Relaxed surfaces of KBi7Hf12B16 (Pm)

Miller indices refer to the conventional cell with roughly a = 5.6 Å, b = 6.4 Å, c = 16.4 Å, beta = 96.5°. A slab's termination, or an adsorbate's site, needn't be the most stable one. Unless it was free, the lattice is the bulk crystal's, which may come from another functional.

A (001) slab (16 B, 7 Bi, 12 Hf and 1 K atoms), relaxed in r2SCAN+rVV10 with the first 24 atoms held:
36
Lattice="5.5533 0 0 0 6.4075 0 0 0 28.9464" pbc="T T F"
Hf 0.894 1.592 11.837
Hf 3.701 3.204 11.85
Hf 0.894 4.816 11.837
Hf 3.678 0 11.857
B 1.835 0 13.494
B 5.537 0 13.503
B 2.754 1.603 13.506
B 4.607 1.603 13.497
B 1.824 3.204 13.481
B 5.53 3.204 13.502
B 2.754 4.804 13.506
B 4.607 4.805 13.497
Hf 3.68 0 15.221
Hf 0.905 1.602 15.221
Hf 3.681 3.204 15.217
Hf 0.905 4.805 15.221
B 1.83 0 16.94
B 4.607 1.602 16.939
B 1.829 3.204 16.939
B 4.607 4.805 16.939
B 5.533 0 16.954
B 2.755 1.602 16.953
B 5.531 3.204 16.952
B 2.755 4.806 16.953
K 0.005 0 7.835
Bi 2.804 1.552 9.386
Bi 0.052 3.204 9.352
Bi 2.804 4.855 9.386
Hf 3.682 0 18.605
Hf 0.904 1.603 18.605
Hf 3.681 3.204 18.604
Hf 0.904 4.805 18.605
Bi 1.822 0 21.134
Bi 4.602 1.601 21.135
Bi 1.828 3.204 21.136
Bi 4.602 4.807 21.135

A (001) slab (32 B, 14 Bi, 24 Hf and 2 K atoms), relaxed in r2SCAN+rVV10 with the first 56 atoms held:
72
Lattice="8.4791 0 0 1.205 8.3931 0 0 0 31.93" pbc="T T F"
Hf 1.788 0.367 11.837
Hf 4.225 2.479 11.837
Hf 1.208 3.498 11.85
Hf 6.63 4.564 11.837
Hf 9.067 6.675 11.837
Hf 6.05 7.694 11.85
Hf 7.251 1.417 11.857
Hf 3.614 5.613 11.857
B 8.469 0.012 13.503
B 3.616 0.72 13.481
B 5.434 1.066 13.506
B 0.591 1.765 13.497
B 2.406 2.116 13.502
B 6.044 2.81 13.494
B 7.857 3.166 13.506
B 3.011 3.862 13.497
B 4.832 4.209 13.503
B 8.458 4.916 13.481
B 1.797 5.262 13.506
B 5.433 5.961 13.497
B 7.248 6.313 13.502
B 2.407 7.007 13.494
B 4.22 7.362 13.506
B 7.853 8.059 13.497
Hf 1.803 0.365 15.221
Hf 7.252 1.416 15.221
Hf 4.224 2.463 15.221
Hf 1.195 3.513 15.217
Hf 6.646 4.562 15.221
Hf 3.615 5.612 15.221
Hf 9.066 6.66 15.221
Hf 6.037 7.71 15.217
B 3.619 0.716 16.939
B 0.591 1.765 16.939
B 6.041 2.813 16.94
B 3.011 3.862 16.939
B 8.461 4.913 16.939
B 5.433 5.961 16.939
B 2.404 7.01 16.94
B 7.853 8.059 16.939
B 8.466 0.016 16.954
B 5.436 1.065 16.953
B 2.406 2.115 16.952
B 7.857 3.164 16.953
B 4.828 4.212 16.954
B 1.799 5.262 16.953
B 7.248 6.312 16.952
B 4.22 7.36 16.953
Hf 1.807 0.366 18.611
Hf 7.253 1.415 18.603
Hf 4.223 2.46 18.611
Hf 1.192 3.517 18.609
Hf 6.649 4.562 18.611
Hf 3.616 5.611 18.603
Hf 9.065 6.657 18.611
Hf 6.034 7.713 18.609
K 8.476 0.004 7.725
Bi 2.495 2.105 9.338
Bi 7.246 6.222 9.338
Bi 5.488 1.085 9.367
Bi 7.83 3.115 9.367
Bi 1.874 5.263 9.366
Bi 4.208 7.286 9.366
Bi 3.62 0.716 21.137
Bi 0.581 1.766 21.134
Bi 6.041 2.813 21.131
Bi 3.005 3.845 21.078
Bi 8.461 4.912 21.137
Bi 5.451 5.965 21.078
Bi 2.387 7.029 21.078
Bi 7.854 8.069 21.134
K 3.613 5.614 23.953

A (122) slab (80 B, 35 Bi, 60 Hf and 5 K atoms), relaxed in r2SCAN+rVV10 with the first 62 atoms held:
180
Lattice="12.8224 0 0 -1.5665 17.6109 0 0 0 28.461" pbc="T T F"
B 1.617 6.129 12.487
B 4.822 6.128 12.488
B 8.029 6.128 12.487
B 11.233 6.129 12.487
Hf 0.014 4.19 12.713
Hf 3.219 4.19 12.714
Hf 6.425 4.187 12.712
Hf 9.63 4.19 12.713
B 1.618 2.255 12.941
B 4.823 2.252 12.939
B 8.028 2.256 12.939
B 11.228 2.251 12.942
K 4.835 13.516 13.42
B 0.012 1.905 13.798
B 3.223 1.891 13.789
B 6.423 1.906 13.797
B 9.625 1.902 13.799
Hf 4.834 0.02 14.049
Hf 11.235 0.027 14.032
Hf 0.013 7.334 13.961
Hf 3.219 7.34 13.967
Hf 6.429 7.34 13.96
Hf 9.627 7.341 13.962
Bi 1.628 10.006 14.018
Bi 4.823 10.004 14.034
Bi 11.226 10.009 14.022
Bi 8.028 10.058 14.046
Bi 8.005 15.007 13.979
Bi 11.205 14.96 14.019
Hf 1.597 0.03 14.059
Hf 8.028 0.041 14.051
Bi 1.638 14.979 14.05
B 1.616 5.459 14.212
B 4.822 5.458 14.211
B 8.027 5.459 14.212
B 11.232 5.46 14.213
B 0.012 5.105 15.068
B 3.219 5.105 15.066
B 6.423 5.105 15.067
B 9.629 5.105 15.067
Hf 1.615 3.163 15.292
Hf 4.819 3.166 15.293
Hf 8.026 3.167 15.292
Hf 11.231 3.166 15.293
B 0.013 1.229 15.518
B 3.218 1.233 15.519
B 6.418 1.228 15.522
B 9.63 1.232 15.521
K 0.025 12.492 16
B 1.613 0.883 16.377
B 4.814 0.879 16.378
B 8.025 0.882 16.378
B 11.235 0.868 16.368
Hf 1.618 6.317 16.54
Hf 4.816 6.318 16.541
Hf 8.025 6.311 16.54
Hf 11.231 6.316 16.546
Bi 0.012 8.981 16.613
Bi 3.218 9.034 16.625
Bi 6.416 8.986 16.601
Bi 9.64 8.983 16.598
Bi 3.195 13.984 16.559
Bi 1.612 10.473 6.324
Bi 4.331 11.466 7.619
Bi 11.728 11.482 7.658
B 4.822 4.063 8.199
B 11.237 4.071 8.204
Bi 8.027 11.64 8.203
K 1.655 14.011 8.411
Bi -1.284 17.236 8.429
Bi 4.893 17.155 8.432
Hf 0.053 8.866 8.466
Hf 3.181 8.857 8.455
Bi 8.078 17.098 8.557
B 6.319 3.835 8.737
B 9.734 3.844 8.735
B -0.081 3.863 8.746
B 3.327 3.85 8.738
Hf 6.403 9.106 8.671
Hf 9.653 9.106 8.675
Hf 1.606 2.23 8.918
Hf 8.021 2.164 8.942
Hf 4.833 1.954 9.048
Hf 11.231 1.965 9.04
B 4.838 7.508 9.222
B 11.216 7.51 9.222
B 8.027 7.55 9.219
B 1.617 7.433 9.252
B 0.011 7.087 9.978
B 3.223 7.086 9.98
B 6.436 7.118 9.951
B 9.617 7.12 9.951
Hf 1.616 5.164 10.1
Hf 8.028 5.168 10.091
Hf 4.829 5.193 10.177
Hf 11.224 5.202 10.187
K 9.698 14.458 10.216
B 3.229 3.249 10.417
B 6.414 3.241 10.416
B 9.634 3.246 10.41
B -0.002 3.25 10.416
Bi 3.224 11.044 10.626
Bi -0.002 11.054 10.666
Bi 6.41 11.109 10.993
Bi 9.649 11.052 11.074
B 1.609 2.912 11.237
B 8.029 2.905 11.233
Bi -0.067 16.077 11.19
Bi 3.194 16.071 11.152
B 4.823 2.893 11.279
B 11.231 2.904 11.283
Hf 1.615 8.39 11.377
Hf 4.821 8.381 11.399
Hf 8.026 8.371 11.443
Hf 11.237 8.377 11.405
Bi 6.527 16.024 11.368
Hf 0.008 1.036 11.472
Hf 3.204 1.049 11.491
Hf 6.434 1.019 11.498
Hf 9.636 1.032 11.478
B 0.016 6.483 11.652
B 3.219 6.486 11.655
B 6.434 6.494 11.65
B 9.621 6.493 11.651
Hf 1.642 16.641 16.654
Hf 4.86 16.627 16.654
Hf 8.051 16.609 16.691
Hf 11.276 16.645 16.667
B 0.013 4.452 16.779
B 3.217 4.452 16.772
B 6.42 4.452 16.779
B 9.629 4.451 16.773
Bi 6.446 13.883 17.01
Bi 9.84 13.937 17.025
B 1.612 4.102 17.617
B 4.819 4.103 17.618
B 8.021 4.1 17.62
B 11.236 4.103 17.62
Hf 0.012 2.169 17.795
Hf 3.215 2.167 17.778
Hf 6.423 2.162 17.793
Hf 9.627 2.164 17.783
B 1.601 0.283 18.078
B 4.826 0.277 18.07
B 8.017 0.275 18.079
B 11.24 0.289 18.081
B -1.558 17.576 18.921
B 1.649 17.588 18.884
B 4.851 17.56 18.906
B 8.061 17.592 18.908
Hf 0.016 5.231 19.074
Hf 3.213 5.236 19.055
Hf 6.416 5.229 19.069
Hf 9.628 5.237 19.052
K 8.107 11.328 19.304
Bi 1.617 13.108 19.296
Hf 0.082 15.789 19.341
Hf 3.185 15.774 19.343
B 1.618 3.428 19.381
B 4.813 3.427 19.382
B 8.026 3.43 19.375
B 11.227 3.432 19.375
Hf 6.463 15.836 19.409
Hf 9.666 15.849 19.414
Bi 8.021 7.699 19.629
Bi 1.614 7.77 19.551
Bi 4.817 7.762 19.558
Bi 11.223 7.761 19.567
Bi 4.914 13.282 19.823
Bi 11.206 13.324 19.927
B 3.216 3.013 20.034
B 9.624 3.026 20.035
B 0.013 2.991 20.065
B 6.415 2.991 20.064
Hf 1.648 1.216 20.355
Hf 4.778 1.213 20.353
Hf 8.056 1.237 20.363
Hf 11.189 1.247 20.373
B 1.647 17.04 20.549
B 8.061 17.046 20.587

A (21-2) slab (80 B, 35 Bi, 60 Hf and 5 K atoms), relaxed in r2SCAN+rVV10 with the first 68 atoms held:
180
Lattice="13.9666 0 0 -1.4574 16.7119 0 0 0 28.142" pbc="T T F"
Hf -0.361 4.784 11.833
B 4.416 10.024 11.817
Hf 8.093 8.233 11.887
Hf 2.566 11.677 11.939
B 11.769 6.452 11.955
B 6.254 9.955 12.024
Bi 6.987 2.161 12.165
Hf 5.152 4.659 12.45
B 1.478 6.378 12.374
B 9.932 9.879 12.443
Hf -0.359 8.105 12.513
B 3.316 6.323 12.579
B 11.768 9.831 12.648
Hf 8.092 11.528 12.562
K 0.752 15.688 12.575
Bi 12.505 1.982 12.771
Bi 6.312 14 12.875
B 6.991 6.25 12.999
Hf 10.671 4.528 13.078
Hf 5.154 7.98 13.136
B 1.48 9.752 13.072
B 8.83 6.193 13.203
Hf -0.354 11.422 13.179
B 3.317 9.699 13.271
Bi 4.061 1.906 13.407
B 12.505 6.123 13.621
Bi 11.798 13.892 13.551
Hf 2.214 4.407 13.703
B 6.991 9.622 13.691
B 0.376 6.067 13.827
Hf 10.668 7.848 13.76
Hf 5.162 11.275 13.832
B 8.832 9.572 13.902
Bi 9.56 1.785 14.019
B 4.053 5.994 14.246
Bi 3.291 13.737 14.157
Hf 7.726 4.271 14.329
B 12.503 9.511 14.313
Hf 2.214 7.72 14.383
Hf 10.654 11.164 14.435
B 5.89 5.939 14.45
B 0.375 9.443 14.519
Bi 1.107 1.649 14.66
Hf 13.239 4.146 14.945
B 9.566 5.866 14.87
B 4.053 9.366 14.938
Hf 7.728 7.592 15.008
B 11.403 5.81 15.075
B 5.889 9.318 15.143
Hf 2.213 11.015 15.058
K 8.839 15.175 15.071
Bi 6.626 1.469 15.267
Bi 0.432 13.488 15.371
B 1.112 5.737 15.494
Hf 4.792 4.015 15.574
Hf 13.241 7.467 15.632
B 9.568 9.239 15.567
B 2.951 5.68 15.699
Hf 7.733 10.909 15.675
B 11.404 9.187 15.766
Bi 12.148 1.393 15.902
Bi 5.918 13.379 16.047
B 6.626 5.61 16.117
Hf 10.302 3.894 16.199
B 1.112 9.109 16.187
B 8.464 5.554 16.322
Hf 4.789 7.336 16.256
Hf -0.717 10.762 16.328
Bi 9.553 13.932 7.165
Bi 10.264 3.36 7.541
Bi 1.934 3.784 7.58
Hf 11.356 11.715 7.92
Hf 8.506 5.844 8.101
B -0.588 10.744 8.233
B 6.585 7.232 8.315
B 4.892 7.311 8.289
Hf 2.98 9.01 8.268
B 1.112 10.596 8.402
Bi 7.26 3.067 8.518
Hf 0.041 5.779 8.665
Hf 2.922 12.082 8.725
B 10.32 7.215 8.752
Hf 8.453 8.859 8.811
B 4.803 10.639 8.81
B 12.105 7.132 8.934
Bi 1.227 14.596 8.92
K 6.966 16.186 8.919
B 6.595 10.593 9.019
Bi 13.203 2.932 9.079
Hf 8.535 11.995 9.239
Hf 5.553 5.368 9.382
B 1.872 7.128 9.358
Hf 0.007 8.733 9.437
Bi 4.077 2.657 9.486
B 3.685 6.979 9.461
B 10.313 10.444 9.456
Bi 11.77 14.301 9.455
B 12.166 10.395 9.612
Hf 11.078 5.245 9.881
B 7.373 6.903 9.929
B 1.857 10.367 10.011
Hf -0.003 12.042 10.015
B 9.206 6.838 10.139
Hf 5.543 8.663 10.051
B 3.677 10.311 10.201
Hf 2.549 5.1 10.523
Bi 9.932 2.469 10.602
B 12.872 6.772 10.55
B 7.373 10.263 10.611
B 0.751 6.74 10.745
Hf 11.038 8.476 10.672
Hf 5.506 11.912 10.686
Bi 3.733 14.368 10.679
B 9.194 10.195 10.796
B 4.412 6.624 11.142
Hf 8.084 4.925 11.217
B 12.874 10.135 11.216
Hf 2.597 8.359 11.324
Hf 11.039 11.778 11.317
Bi 9.025 14.193 11.271
Bi 1.52 2.313 11.356
B 6.262 6.576 11.357
B 0.751 10.09 11.429
B 9.932 6.488 11.767
B 2.953 9.07 16.375
B 12.135 5.482 16.721
Bi 11.398 13.232 16.72
Hf 10.285 7.221 16.83
B 6.615 9.004 16.78
Bi 3.691 1.29 16.873
Hf 1.84 3.776 16.859
B 0.004 5.429 16.928
Hf 4.766 10.629 16.905
B 8.46 8.96 16.996
B 3.685 5.383 17.338
B 12.135 8.84 17.401
Hf 7.351 3.645 17.534
B 5.521 5.302 17.537
Hf 1.841 7.092 17.455
Hf 10.306 10.485 17.525
B 0.021 8.806 17.58
Bi 9.064 1.128 17.713
B 9.196 5.275 17.943
B 3.677 8.713 17.997
B 11.03 5.219 18.137
Hf 7.337 6.932 18.081
Hf 12.885 3.543 18.178
B 5.498 8.666 18.209
Hf 1.871 10.36 18.231
Bi 8.528 12.916 18.161
K 2.7 14.707 18.154
B 0.716 5.197 18.541
B 2.568 5.144 18.684
Hf 12.875 6.87 18.709
B 9.198 8.66 18.702
Hf 7.296 10.24 18.747
B 11.011 8.53 18.818
Bi 1.17 1.328 18.937
Hf 4.374 3.601 18.877
Bi 5.973 1.143 19.132
B 6.289 5.062 19.145
B 0.791 8.483 19.181
Bi -0.011 12.564 19.185
Hf 4.432 6.704 19.325
Bi 5.244 12.533 19.338
Bi 11.682 1.053 19.414
Hf 9.941 3.534 19.432
B 8.08 4.982 19.356
B 2.556 8.366 19.375
Hf 12.911 9.85 19.431
B 11.769 5.006 19.767
B 6.293 8.349 19.826
B 7.981 8.31 19.841
B 13.481 4.898 19.93
Hf 9.893 6.586 19.87
Hf 4.351 9.703 20.05
K 11.172 14.508 20.147
Hf 1.556 3.98 20.298
Bi 2.559 11.957 20.901
Bi 3.373 1.774 21.189

A (111) slab (48 B, 21 Bi, 36 Hf and 3 K atoms), relaxed in r2SCAN+rVV10 with the first 38 atoms held:
108
Lattice="8.4791 0 0 -3.6055 17.3089 0 0 0 27.5994" pbc="T T F"
Bi 3.625 16.728 11.749
Bi 4.243 11.818 11.882
B 1.827 3.715 12.056
Hf 5.459 1.914 12.163
B 4.856 7.317 12.186
Hf 0.01 5.447 12.283
B 3.64 3.589 12.389
Hf 3.035 8.997 12.393
B 6.673 7.189 12.513
Bi 0.583 16.432 12.701
Bi 1.222 11.527 12.893
B 7.278 3.371 13.047
Hf 2.433 1.588 13.174
B 1.827 6.974 13.178
K -2.402 14.58 13.192
Hf 5.46 5.109 13.277
B 0.614 3.252 13.378
Hf 0.013 8.655 13.382
B 3.643 6.848 13.504
Bi -1.804 11.133 13.875
B 4.25 3.033 14.042
Hf 7.896 1.228 14.161
B -1.201 6.633 14.169
Hf 2.432 4.768 14.268
B 6.068 2.897 14.361
Hf 5.461 8.314 14.381
B 0.614 6.507 14.496
Bi 3.071 15.732 14.739
Bi 3.652 10.794 14.849
B 1.215 2.688 15.038
Hf 4.839 0.894 15.173
B 4.248 6.293 15.162
Hf -0.599 4.427 15.261
B 3.036 2.57 15.363
Hf 2.431 7.967 15.368
B 6.065 6.166 15.488
Bi -0.013 15.364 15.718
Bi 0.606 10.455 15.851
Bi 4.94 11.714 7.104
Hf -1.856 9.523 7.956
Bi 8.082 0.931 8.187
Hf 0.597 3.619 8.228
B 5.538 5.088 8.363
Hf 3.651 6.809 8.449
B 0.155 8.57 8.357
B 7.219 4.954 8.521
B 1.84 8.446 8.646
K 4.192 14.771 8.68
B 2.46 4.788 9.161
Bi 4.812 0.288 9.277
Hf 6.092 2.99 9.267
Hf 3.688 9.9 9.272
B 4.253 4.595 9.373
Hf 0.627 6.457 9.356
B 5.436 8.242 9.35
B -1.169 8.122 9.626
Bi -1.684 11.982 9.667
Bi 1.87 12.326 9.764
B -0.595 4.399 10.128
Hf 3.035 2.64 10.191
B 2.445 7.984 10.256
Hf 0.593 9.682 10.323
B 1.231 4.292 10.431
Hf 6.086 6.142 10.374
Bi -1.751 17.146 10.486
B 4.247 7.837 10.565
B 4.852 4.035 11.088
Hf 0.031 2.264 11.177
B -0.586 7.661 11.223
Hf 3.052 5.782 11.338
B 6.68 3.914 11.414
Hf 6.071 9.336 11.375
B 1.231 7.539 11.541
B 6.66 2.359 15.998
Hf 1.795 0.555 16.092
B 1.213 5.957 16.136
Hf 4.839 4.088 16.199
B -0.007 2.232 16.323
Hf -0.606 7.615 16.379
B 3.033 5.828 16.458
B 3.636 2.035 16.983
Hf 7.284 0.247 17.112
B 6.66 5.582 17.111
Hf 1.802 3.729 17.173
Bi -2.961 15.096 17.204
B 5.445 1.913 17.289
Bi 6.188 10.036 17.328
B 0.004 5.467 17.421
Hf 4.856 7.202 17.386
K 2.325 13.181 17.745
B 0.587 1.711 17.931
B 3.634 5.242 18.141
B 2.424 1.558 18.184
Hf 7.272 3.394 18.204
Bi 2.96 9.579 18.215
Hf 0.594 17.305 18.205
Hf 1.783 6.832 18.321
B 5.437 5.053 18.358
B 6.065 1.371 18.883
B 0.656 4.889 19.028
Hf 4.25 3.086 19.106
B 7.765 1.194 19.151
B 2.357 4.714 19.192
Hf -1.229 6.317 19.298
Hf -2.368 17.293 19.3
Bi -0.62 14.823 19.384
Bi 0 9.043 19.477
Bi 5.329 8.587 20.14

A (110) slab (48 B, 21 Bi, 36 Hf and 3 K atoms), relaxed in r2SCAN+rVV10 with the first 40 atoms held:
108
Lattice="8.4791 0 0 1.2365 16.432 0 0 0 28.7511" pbc="T T F"
Hf 4.855 9.998 12.054
B 8.482 4.842 12.314
B 6.669 8.318 12.262
Hf 1.822 3.162 12.5
B 8.485 8.274 12.61
Bi 3.593 0.641 12.701
Hf 1.823 6.531 12.809
B 3.641 4.79 13.006
Bi 8.494 12.428 12.961
Hf 1.824 9.908 13.107
B 3.641 8.226 13.306
B 5.456 4.754 13.355
Hf 7.275 3.09 13.56
Bi 0.552 0.584 13.695
B 5.456 8.183 13.655
Hf 7.274 6.44 13.853
Bi 5.448 12.34 14.015
B 0.613 4.702 14.053
Hf 7.273 9.81 14.148
B 2.431 4.647 14.395
B 9.09 8.135 14.352
Hf 4.259 2.979 14.604
K 7.282 15.337 14.619
B 2.428 8.091 14.699
Hf 4.244 6.349 14.899
B 6.057 4.608 15.102
Bi 2.427 12.303 15.067
Hf 4.24 9.726 15.193
B 7.878 4.571 15.447
B 6.061 8.046 15.398
Hf 1.202 2.899 15.667
B 7.878 8.001 15.746
Bi 3.039 0.397 15.843
Hf 1.215 6.255 15.944
B 3.032 4.52 16.141
Bi 7.88 12.157 16.115
Hf 1.218 9.634 16.235
B 3.032 7.953 16.443
B 4.845 4.477 16.495
Hf 6.664 2.798 16.681
Bi 3.209 11.122 7.19
B 1.981 5.245 8.183
Hf 5.472 3.89 8.294
B 3.6 5.285 8.256
K 3.94 14.52 8.37
Hf 5.526 6.886 8.732
B 7.275 5.185 8.917
Hf 5.459 10.007 8.867
Bi 4.594 1.216 8.976
B 0.628 5.12 9.15
Bi 0.928 12.342 9.054
B 7.294 8.531 9.222
Hf 2.483 3.449 9.467
B 9.033 8.49 9.604
Hf 2.402 6.857 9.741
Hf 2.435 9.957 9.805
B 4.258 5.108 9.937
Bi 1.17 0.899 10.1
B 4.284 8.47 10.248
B 6.065 5.056 10.281
Bi 6.178 12.472 10.26
Hf 7.88 3.402 10.383
B 6.075 8.432 10.585
Hf 7.892 6.712 10.722
B 1.227 4.97 10.926
Hf 7.902 10.078 10.949
B 3.04 4.936 11.298
B 1.212 8.42 11.277
Bi 6.712 0.708 11.4
Hf 4.876 3.269 11.476
Bi 3.039 12.47 11.533
B 3.039 8.36 11.594
Hf 4.856 6.623 11.813
B 6.671 4.878 11.984
B 4.84 7.915 16.765
Hf 6.658 6.175 16.94
B 8.484 4.426 17.166
Bi 8.505 0.358 17.336
Hf 6.656 9.536 17.283
Bi 4.905 12.075 17.45
B 1.83 4.38 17.479
B 8.477 7.851 17.454
Hf 3.662 2.755 17.738
B 1.802 7.814 17.827
Hf 3.624 6.068 18.036
Bi 5.317 0.236 18.237
B 5.452 4.373 18.163
Hf 3.613 9.369 18.413
B 7.24 4.315 18.507
B 5.441 7.749 18.461
Bi 1.782 11.941 18.657
B 7.25 7.686 18.823
Hf 0.623 2.827 18.918
Hf 0.629 5.937 19.01
B 2.475 4.249 19.165
Hf 9.005 9.333 19.304
B 4.231 4.214 19.531
B 2.396 7.635 19.602
K 3.642 14.964 19.703
Hf 6.023 2.719 19.766
B 4.252 7.573 19.82
Bi 7.229 11.75 19.865
Hf 5.981 5.925 20.02
Hf 6.002 9.006 20.406
B 7.898 7.501 20.504
Bi 8.001 0.612 20.601
B 1.043 7.535 20.579
Bi 4.143 11.372 20.756

A (110) slab (80 B, 35 Bi, 60 Hf and 5 K atoms), relaxed in r2SCAN+rVV10 with the first 40 atoms held:
180
Lattice="8.4791 0 0 1.2365 16.432 0 0 0 37.1125" pbc="T T F"
Hf 1.218 9.634 16.235
B 3.032 7.953 16.443
B 4.845 4.477 16.495
Hf 6.664 2.798 16.681
B 4.848 7.91 16.79
Bi 8.435 0.276 16.881
Hf 6.665 6.167 16.99
Bi 4.857 12.063 17.142
B 8.483 4.425 17.187
Hf 6.666 9.544 17.287
B 1.819 4.389 17.536
B 8.483 7.861 17.487
Hf 3.638 2.726 17.74
B 1.819 7.819 17.835
Bi 5.394 0.22 17.876
Hf 3.637 6.076 18.034
B 5.455 4.338 18.233
Bi 1.811 11.976 18.196
Hf 3.636 9.446 18.328
B 5.453 7.771 18.533
B 7.273 4.282 18.576
Hf 0.622 2.614 18.785
K 3.645 14.972 18.8
B 7.27 7.727 18.88
Hf 0.606 5.985 19.08
Bi 7.269 11.939 19.248
B 2.42 4.243 19.283
Hf 9.082 9.362 19.374
B 4.241 4.207 19.627
B 2.424 7.682 19.579
Hf 6.044 2.535 19.847
B 4.241 7.636 19.926
Bi 7.881 0.032 20.024
Hf 6.057 5.89 20.124
B 7.874 4.156 20.322
Bi 4.243 11.793 20.296
Hf 6.06 9.269 20.416
B 7.874 7.589 20.623
B 1.208 4.113 20.675
Hf 3.027 2.433 20.861
Bi 3.285 11.016 7.125
B 1.984 5.168 8.232
B 3.604 5.198 8.306
K 3.875 14.483 8.269
Hf 5.476 3.803 8.361
Hf 5.532 6.793 8.762
Bi 4.516 1.136 8.917
Hf 5.469 9.888 8.852
Bi 0.958 12.195 8.858
B 7.288 5.116 8.971
B 0.634 5.055 9.204
B 7.302 8.428 9.232
Hf 2.498 3.386 9.531
B 9.05 8.395 9.614
Hf 2.408 6.777 9.785
Hf 2.444 9.855 9.768
B 4.262 5.047 9.989
Bi 1.176 0.83 10.143
Bi 6.174 12.407 10.128
B 6.075 4.997 10.334
B 4.291 8.387 10.259
Hf 7.893 3.349 10.451
B 6.086 8.36 10.607
Hf 7.898 6.654 10.776
Hf 7.905 10.001 10.918
B 1.233 4.914 10.982
Bi 6.674 0.657 11.297
B 1.214 8.36 11.294
B 3.042 4.888 11.357
Bi 3.04 12.419 11.369
Hf 4.879 3.221 11.519
B 3.042 8.31 11.614
Hf 4.861 6.582 11.858
B 6.672 4.837 12.039
Hf 4.856 9.948 12.02
B 6.683 8.298 12.306
B 8.483 4.784 12.364
Bi 3.711 0.619 12.649
Hf 1.823 3.106 12.559
Bi 8.499 12.477 12.555
B 8.492 8.263 12.656
Hf 1.826 6.507 12.876
B 3.639 4.749 13.062
Hf 1.821 9.89 13.074
B 3.64 8.227 13.344
B 5.461 4.713 13.41
Bi 0.529 0.516 13.608
Hf 7.25 3.018 13.591
B 5.464 8.186 13.687
Bi 5.421 12.358 13.73
Hf 7.276 6.424 13.898
B 0.607 4.659 14.087
Hf 7.275 9.82 14.144
B 2.429 4.624 14.436
B 9.091 8.145 14.375
K 7.322 15.28 14.539
Hf 4.245 2.962 14.633
B 2.43 8.102 14.716
Hf 4.245 6.344 14.93
Bi 2.414 12.32 14.866
B 6.058 4.586 15.12
Hf 4.24 9.736 15.199
B 6.061 8.058 15.411
B 7.876 4.547 15.462
Hf 1.203 2.873 15.685
Bi 3.052 0.371 15.771
B 7.88 8.012 15.758
Hf 1.214 6.252 15.961
Bi 7.874 12.156 15.995
B 3.029 4.508 16.156
B 1.215 7.561 20.966
Hf 3.03 5.814 21.15
Bi 5.968 16.314 21.152
B 4.844 4.057 21.344
Hf 3.033 9.193 21.466
Bi 1.232 11.717 21.487
B 6.665 4.021 21.691
B 4.848 7.516 21.659
Hf 8.479 2.354 21.892
B 6.665 7.473 22.003
Hf 8.48 5.723 22.185
Bi 2.912 16.252 22.272
B 1.819 3.963 22.384
Hf 8.484 9.1 22.505
Bi 6.671 11.619 22.535
B 3.638 3.906 22.716
B 1.822 7.424 22.696
Hf 5.468 2.231 22.922
B 3.643 7.38 23.043
Hf 5.454 5.633 23.214
K 8.511 14.607 23.341
B 7.266 3.868 23.404
Hf 5.452 9.003 23.557
B 0.617 3.824 23.75
B 7.265 7.336 23.723
Bi 3.661 11.56 23.661
Hf 2.419 2.149 24.001
B 0.608 7.287 24.074
Hf 2.426 5.53 24.242
B 4.243 3.781 24.42
Bi 5.482 16.002 24.385
Hf 2.438 8.895 24.584
B 6.062 3.741 24.762
B 4.247 7.237 24.784
Bi 9.212 11.369 24.936
Hf 7.871 2.046 24.978
B 6.049 7.177 25.099
Hf 7.873 5.442 25.253
B 1.218 3.689 25.472
Hf 7.845 8.791 25.655
B 3.049 3.646 25.783
B 1.207 7.114 25.783
Bi 6.051 11.337 25.815
Bi 2.434 16.045 25.836
Hf 4.888 2.024 26.027
B 3.021 7.086 26.166
Hf 4.839 5.329 26.337
B 6.668 3.632 26.457
Bi 7.716 15.929 26.712
B 8.453 3.57 26.808
B 6.651 6.986 26.798
Hf 4.847 8.638 26.792
B 8.462 6.932 27.146
Hf 1.837 2.113 27.263
Hf 1.849 5.197 27.317
B 3.707 3.511 27.466
Bi 3.299 11.176 27.534
Hf 1.728 8.603 27.654
B 5.454 3.483 27.824
B 3.615 6.881 27.924
Hf 7.245 1.966 28.086
B 5.459 6.784 28.151
Hf 7.201 5.144 28.33
Bi 8.28 10.975 28.267
K 4.912 14.278 28.453
B 0.645 6.736 28.823
Hf 7.207 8.18 28.789
B 2.265 6.78 28.896
Bi 0.842 0.107 29.172
Bi 5.439 10.364 29.628
